Relaxed crystal structures

Ba2Sb2O5 (Pnma), relaxed in r2SCAN:
{"group": "Pnma", "cell": {"a": 14.55, "b": 6.387, "c": 8.101}, "sites": [["Ba", "4c", 0.0699, 0.25, 0.1248], ["Ba", "4c", 0.0748, 0.25, 0.6256], ["Sb", "4c", 0.3183, 0.25, 0.386], ["Sb", "4c", 0.3218, 0.25, 0.8672], ["O", "4c", 0.2843, 0.25, 0.6274], ["O", "8d", 0.0891, 0.5264, 0.3703], ["O", "8d", 0.0926, 0.5265, 0.8796]]}

SbF3 (Ama2), relaxed in r2SCAN:
{"group": "Ama2", "cell": {"a": 7.213, "b": 7.434, "c": 4.897}, "sites": [["Sb", "4b", 0.25, 0.2088, 0], ["F", "4b", 0.25, 0.4553, 0.1416], ["F", "8c", 0.0694, 0.2922, 0.7284]]}

Li3Sb (Fm-3m), relaxed in r2SCAN:
{"group": "Fm-3m", "cell": {"a": 6.546}, "sites": [["Sb", "4a", 0, 0, 0], ["Li", "4b", 0.5, 0.5, 0.5], ["Li", "8c", 0.25, 0.25, 0.25]]}

Sb2O5 (C2/c), relaxed in r2SCAN:
{"group": "C2/c", "cell": {"a": 12.697, "b": 4.807, "c": 5.447, "beta": 103.74}, "sites": [["Sb", "8f", 0.1381, 0.259, 0.2805], ["O", "4e", 0, 0.0809, 0.25], ["O", "8f", 0.1029, 0.5848, 0.451], ["O", "8f", 0.2974, 0.4209, 0.3766]]}

LiSbF6 (R-3), relaxed in r2SCAN:
{"group": "R-3", "cell": {"a": 5.087, "c": 13.617}, "sites": [["Sb", "3a", 0, 0, 0], ["Li", "3b", 0, 0, 0.5], ["F", "18f", 0.2813, 0.3221, 0.0804]]}

CsK2Sb (Fm-3m), relaxed in r2SCAN:
{"group": "Fm-3m", "cell": {"a": 8.638}, "sites": [["Sb", "4a", 0, 0, 0], ["Cs", "4b", 0.5, 0.5, 0.5], ["K", "8c", 0.25, 0.25, 0.25]]}

SbO(AsO4) (P212121), relaxed in r2SCAN:
{"group": "P2_12_12_1", "cell": {"a": 9.214, "b": 8.791, "c": 4.923}, "sites": [["Sb", "4a", 0.3529, 0.0979, 0.1329], ["As", "4a", 0.5381, 0.2789, 0.643], ["O", "4a", 0.2783, 0.9257, 0.3298], ["O", "4a", 0.4956, 0.1376, 0.4278], ["O", "4a", 0.4441, 0.2699, 0.9369], ["O", "4a", 0.4994, 0.4558, 0.5274], ["O", "4a", 0.7177, 0.2511, 0.6996]]}

NaSbN2 (Pna21), relaxed in r2SCAN:
{"group": "Pna2_1", "cell": {"a": 5.751, "b": 7.779, "c": 5.584}, "sites": [["Na", "4a", 0.4391, 0.123, 0.495], ["Sb", "4a", 0.0613, 0.1257, 0.0108], ["N", "4a", 0.036, 0.0933, 0.3632], ["N", "4a", 0.3942, 0.1591, 0.9261]]}

KSb (P21/c), relaxed in LAK:
{"group": "P2_1/c", "cell": {"a": 7.343, "b": 7.031, "c": 13.631, "beta": 115.84}, "sites": [["Sb", "4e", 0.323, 0.8941, 0.2878], ["Sb", "4e", 0.3165, 0.1614, 0.1223], ["K", "4e", 0.2203, 0.395, 0.331], ["K", "4e", 0.2392, 0.6634, 0.0328]]}

NaSbO3 (R-3), relaxed in LAK:
{"group": "R-3", "cell": {"a": 5.343, "c": 15.749}, "sites": [["Na", "6c", 0, 0, 0.3601], ["Sb", "6c", 0, 0, 0.1599], ["O", "18f", 0.3218, 0.0429, 0.238]]}

RbSbO3 (R-3), relaxed in r2SCAN:
{"group": "R-3", "cell": {"a": 5.437, "c": 19.463}, "sites": [["Rb", "6c", 0, 0, 0.3606], ["Sb", "6c", 0, 0, 0.165], ["O", "18f", 0.3301, 0.0689, 0.2255]]}
